Relaxed structures: C2/m HgCdO2(100) on C2/c Y2SiO5(10-1)

4 cells of HgCdO2(100) on 1 of Y2SiO5(10-1), with [010] along [010]; the film is strained by −3.2% and −3.4% in the plane and +4.5% along its normal. The learned potential PET-MAD placed the film on the substrate, for up to three pairs of terminations. DFT then relaxed up to 6 Å on each side of the interface, with the rest of the substrate held and the rest of the film rigid, and the same atoms of each slab alone.

The strained slab of C2/m HgCdO2(100) alone (32 Cd, 32 Hg and 64 O atoms), relaxed in r2SCAN+rVV10:
128
Lattice="6.704 0 0 0 12.4875 0 0 0 35.84" pbc="T T F"
O 1.651 1.449 6.595
O 5.003 1.449 6.595
O 1.651 7.693 6.595
O 5.003 7.693 6.595
Hg 1.651 5.88 7.345
Hg 5.003 5.88 7.345
Hg 1.651 12.124 7.345
Hg 5.003 12.124 7.345
Cd 3.327 2.622 7.413
Cd 6.679 2.622 7.413
Cd 3.327 8.866 7.413
Cd 6.679 8.866 7.413
O 1.651 4.03 8.069
O 5.003 4.03 8.069
O 1.651 10.274 8.069
O 5.003 10.274 8.069
O 3.324 1.985 9.598
O 6.676 1.985 9.598
O 3.324 8.229 9.598
O 6.676 8.229 9.598
Cd 1.648 3.324 10.337
Cd 5 3.324 10.337
Cd 1.648 9.568 10.337
Cd 5 9.568 10.337
Hg 3.324 0.191 10.406
Hg 6.676 0.191 10.406
Hg 3.324 6.435 10.406
Hg 6.676 6.435 10.406
O 3.324 4.622 11.191
O 6.676 4.622 11.191
O 3.324 10.866 11.191
O 6.676 10.866 11.191
O 1.647 2.448 12.493
O 4.999 2.448 12.493
O 1.647 8.691 12.493
O 4.999 8.691 12.493
Hg 1.643 0.696 13.351
Hg 4.995 0.696 13.351
Cd 3.32 3.816 13.351
Cd 6.672 3.816 13.351
Hg 1.643 6.94 13.351
Hg 4.995 6.94 13.351
Cd 3.32 10.06 13.351
Cd 6.672 10.06 13.351
O 1.641 5.186 14.205
O 4.993 5.186 14.205
O 1.641 11.43 14.205
O 4.993 11.43 14.205
O 3.323 3.174 15.539
O 6.675 3.174 15.539
O 3.323 9.417 15.539
O 6.675 9.417 15.539
Hg 3.319 1.422 16.397
Hg 6.671 1.422 16.397
Cd 1.644 4.542 16.397
Cd 4.996 4.542 16.397
Hg 3.319 7.666 16.397
Hg 6.671 7.666 16.397
Cd 1.644 10.786 16.397
Cd 4.996 10.786 16.397
O 3.317 5.912 17.252
O 6.669 5.912 17.252
O 3.317 12.156 17.252
O 6.669 12.156 17.252
O 1.647 3.9 18.586
O 4.999 3.9 18.586
O 1.647 10.143 18.586
O 4.999 10.143 18.586
Hg 1.643 2.148 19.444
Hg 4.995 2.148 19.444
Cd 3.32 5.268 19.444
Cd 6.672 5.268 19.444
Hg 1.643 8.392 19.444
Hg 4.995 8.392 19.444
Cd 3.32 11.512 19.444
Cd 6.672 11.512 19.444
O 1.641 0.394 20.298
O 4.993 0.394 20.298
O 1.641 6.638 20.298
O 4.993 6.638 20.298
O 3.323 4.625 21.632
O 6.675 4.625 21.632
O 3.323 10.869 21.632
O 6.675 10.869 21.632
Hg 3.319 2.874 22.49
Hg 6.671 2.874 22.49
Cd 1.644 5.994 22.49
Cd 4.996 5.994 22.49
Hg 3.319 9.117 22.49
Hg 6.671 9.117 22.49
Cd 1.644 12.238 22.49
Cd 4.996 12.238 22.49
O 3.317 1.12 23.345
O 6.669 1.12 23.345
O 3.317 7.364 23.345
O 6.669 7.364 23.345
O 1.648 5.194 24.656
O 5 5.194 24.656
O 1.648 11.437 24.656
O 5 11.437 24.656
Hg 1.648 3.389 25.439
Hg 5 3.389 25.439
Hg 1.648 9.633 25.439
Hg 5 9.633 25.439
Cd 3.322 0.253 25.506
Cd 6.674 0.253 25.506
Cd 3.322 6.497 25.506
Cd 6.674 6.497 25.506
O 1.646 1.596 26.236
O 4.998 1.596 26.236
O 1.646 7.84 26.236
O 4.998 7.84 26.236
O 3.329 5.81 27.778
O 6.681 5.81 27.778
O 3.329 12.053 27.778
O 6.681 12.053 27.778
Cd 1.651 0.975 28.427
Cd 5.003 0.975 28.427
Cd 1.651 7.219 28.427
Cd 5.003 7.219 28.427
Hg 3.326 3.971 28.507
Hg 6.678 3.971 28.507
Hg 3.326 10.215 28.507
Hg 6.678 10.215 28.507
O 3.327 2.155 29.236
O 6.679 2.155 29.236
O 3.327 8.399 29.236
O 6.679 8.399 29.236

The interface (32 Cd, 32 Hg, 144 O, 16 Si and 32 Y atoms), relaxed in r2SCAN+rVV10:
256
Lattice="6.704 0 0 0 12.4875 0 0 0 57.6" pbc="T T F"
O 0.395 9.418 6.837
O 2.984 3.178 6.862
O 1.784 0.654 6.999
O 1.585 6.897 7.002
Y 1.71 4.808 7.562
Y 1.655 11.051 7.556
Si 2.59 1.858 7.712
Si 0.768 8.102 7.701
O 6.327 4.35 7.792
O 3.739 10.589 7.793
O 3.911 1.316 8.55
Y 5.967 2.315 8.506
O 6.143 7.563 8.528
Y 4.083 8.552 8.508
O 1.522 2.506 8.827
O 1.824 8.751 8.827
O 6.327 0.091 9.194
O 3.731 6.327 9.194
Y 5.83 5.545 9.598
Y 4.233 11.784 9.602
O 1.383 5.298 9.774
O 1.971 11.54 9.771
O 5.968 3.351 10.388
Si 2.751 5.924 10.435
O 4.085 9.591 10.39
Si 0.605 12.168 10.431
Y 1.646 3.095 10.965
Y 1.706 9.342 10.964
O 3.372 4.613 11.169
O 6.68 10.858 11.161
O 0.918 0.916 11.401
O 2.44 7.162 11.401
O 5.743 5.852 11.919
O 4.314 12.095 11.921
O 3.344 2.121 12.206
O 0.009 8.365 12.206
Y 5.062 3.652 12.397
Y 4.994 9.896 12.397
Si 3.963 0.807 12.948
O 0.649 3.321 12.877
Si 6.093 7.051 12.948
O 2.703 9.565 12.877
Y 0.849 1.166 13.62
Y 2.503 7.409 13.62
O 5.29 1.431 13.692
O 4.766 7.675 13.692
O 2.914 0.32 14.095
O 0.438 6.564 14.095
O 2.914 5.276 14.295
O 0.438 11.52 14.295
O 5.29 4.165 14.697
O 4.766 10.408 14.697
Y 0.849 4.43 14.769
Y 2.503 10.674 14.769
Si 3.963 4.789 15.441
Si 6.093 11.032 15.441
O 0.649 2.274 15.512
O 2.703 8.518 15.512
Y 5.062 1.943 15.992
Y 4.994 8.187 15.992
O 3.344 3.474 16.183
O 0.009 9.718 16.183
O 4.334 6.005 16.434
O 5.722 12.249 16.434
O 0.982 4.715 17.021
O 2.37 10.959 17.021
O 3.361 1.002 17.272
O 6.695 7.246 17.272
Y 1.642 2.533 17.463
Y 1.71 8.777 17.463
O 6.055 2.202 17.943
O 4.001 8.446 17.943
Si 0.611 5.932 18.015
Si 2.741 12.175 18.015
Y 5.855 0.046 18.686
Y 4.201 6.29 18.686
O 1.414 0.312 18.758
O 1.938 6.556 18.758
O 6.266 5.444 19.161
O 3.79 11.688 19.161
O 3.79 4.157 19.361
O 6.266 10.4 19.361
O 1.414 3.046 19.763
Y 5.855 3.311 19.836
O 1.938 9.289 19.763
Y 4.201 9.555 19.836
Si 2.741 3.669 20.507
Si 0.611 9.913 20.507
O 6.055 1.155 20.578
O 4.001 7.399 20.578
Y 1.642 0.824 21.059
Y 1.71 7.068 21.059
O 3.358 2.348 21.247
O 6.698 8.592 21.247
O 2.411 4.871 21.548
O 0.941 11.115 21.548
O 5.798 3.573 22.045
O 4.258 9.817 22.045
O 0.004 6.098 22.307
O 3.348 12.342 22.309
Y 5.05 1.351 22.459
Y 5.007 7.595 22.459
O 0.735 1.125 23.069
Si 6.106 4.78 23.06
O 2.617 7.368 23.069
Si 3.951 11.024 23.061
O 4.765 5.359 23.814
O 5.292 11.603 23.815
Y 2.509 5.231 23.895
Y 0.845 11.475 23.895
O 0.439 4.372 24.254
O 2.914 10.615 24.255
O 5.152 2.153 24.45
O 4.904 8.396 24.451
Y 0.675 2.2 24.944
Y 2.677 8.443 24.944
O 2.792 3.241 25.143
O 0.56 9.485 25.141
O 0.316 0.206 25.666
Si 4.146 2.487 25.68
O 3.038 6.449 25.666
Si 5.912 8.731 25.68
Y 5.018 5.591 26.189
Y 5.041 11.835 26.19
O 3.743 1.101 26.399
O 6.317 7.345 26.397
O 5.12 3.4 26.623
O 4.939 9.644 26.624
O 0.084 5.173 28.04
O 3.275 11.417 28.041
O 3.693 5.273 28.114
O 6.369 11.516 28.114
Hg 3.26 0.767 28.849
Cd 1.848 4.098 28.839
Hg 0.098 7.01 28.847
Cd 1.51 10.342 28.839
Hg 6.695 0.815 28.884
Cd 5.194 3.802 28.938
Hg 3.368 7.059 28.885
Cd 4.868 10.045 28.939
O 0.264 2.614 29.648
O 3.382 2.621 29.605
O 3.094 8.858 29.649
O 6.681 8.864 29.605
O 1.776 4.785 31.007
O 1.583 11.029 31.008
O 5.118 4.721 31.052
O 4.945 10.965 31.052
Hg 1.666 0.328 31.849
Cd 0.096 3.434 31.839
Cd 3.419 3.417 31.819
Hg 1.692 6.572 31.849
Cd 3.263 9.678 31.84
Cd 6.644 9.661 31.819
Hg 5.013 0.284 31.854
Hg 5.049 6.528 31.854
O 1.752 2.12 32.687
O 5.102 2.098 32.654
O 4.961 8.342 32.654
O 1.607 8.364 32.687
O 0.006 4.336 33.956
O 3.358 4.336 33.956
O 0.006 10.58 33.956
O 3.358 10.58 33.956
Cd 1.679 2.967 34.814
Cd 5.031 2.967 34.814
Hg 0.002 6.088 34.814
Hg 3.354 6.088 34.814
Cd 1.679 9.211 34.814
Cd 5.031 9.211 34.814
Hg 0.002 12.331 34.814
Hg 3.354 12.331 34.814
O 0 1.598 35.668
O 3.352 1.598 35.668
O 0 7.841 35.668
O 3.352 7.841 35.668
O 1.682 3.61 37.002
O 5.034 3.61 37.002
O 1.682 9.854 37.002
O 5.034 9.854 37.002
Cd 0.003 2.241 37.86
Cd 3.355 2.241 37.86
Hg 1.678 5.362 37.86
Hg 5.03 5.362 37.86
Cd 0.003 8.485 37.86
Cd 3.355 8.485 37.86
Hg 1.678 11.605 37.86
Hg 5.03 11.605 37.86
O 1.676 0.872 38.715
O 5.028 0.872 38.715
O 1.676 7.115 38.715
O 5.028 7.115 38.715
O 0.006 2.884 40.049
O 3.358 2.884 40.049
O 0.006 9.128 40.049
O 3.358 9.128 40.049
Cd 1.679 1.515 40.907
Cd 5.031 1.515 40.907
Hg 0.002 4.636 40.907
Hg 3.354 4.636 40.907
Cd 1.679 7.759 40.907
Cd 5.031 7.759 40.907
Hg 0.002 10.88 40.907
Hg 3.354 10.88 40.907
O 0 0.146 41.761
O 3.352 0.146 41.761
O 0 6.389 41.761
O 3.352 6.389 41.761
O 1.682 2.158 43.096
O 5.034 2.158 43.096
O 1.682 8.402 43.096
O 5.034 8.402 43.096
Cd 0.003 0.789 43.953
Cd 3.355 0.789 43.953
Hg 1.678 3.91 43.953
Hg 5.03 3.91 43.953
Cd 0.003 7.033 43.953
Cd 3.355 7.033 43.953
Hg 1.678 10.154 43.953
Hg 5.03 10.154 43.953
O 1.676 5.664 44.808
O 5.028 5.664 44.808
O 1.676 11.907 44.808
O 5.028 11.907 44.808
O 0.007 1.59 46.119
O 3.359 1.59 46.119
O 0.007 7.834 46.119
O 3.359 7.834 46.119
Hg 0.006 3.395 46.903
Hg 3.359 3.395 46.903
Hg 0.006 9.639 46.903
Hg 3.359 9.639 46.903
Cd 1.681 0.287 46.97
Cd 5.033 0.287 46.97
Cd 1.681 6.531 46.97
Cd 5.033 6.531 46.97
O 0.005 5.187 47.699
O 3.357 5.187 47.699
O 0.005 11.431 47.699
O 3.357 11.431 47.699
O 1.688 0.974 49.241
O 5.04 0.974 49.241
O 1.688 7.218 49.241
O 5.04 7.218 49.241
Cd 0.01 5.809 49.89
Cd 3.362 5.809 49.89
Cd 0.01 12.053 49.89
Cd 3.362 12.053 49.89
Hg 1.685 2.812 49.97
Hg 5.037 2.812 49.97
Hg 1.685 9.056 49.97
Hg 5.037 9.056 49.97
O 1.686 4.628 50.699
O 5.038 4.628 50.699
O 1.686 10.872 50.699
O 5.038 10.872 50.699
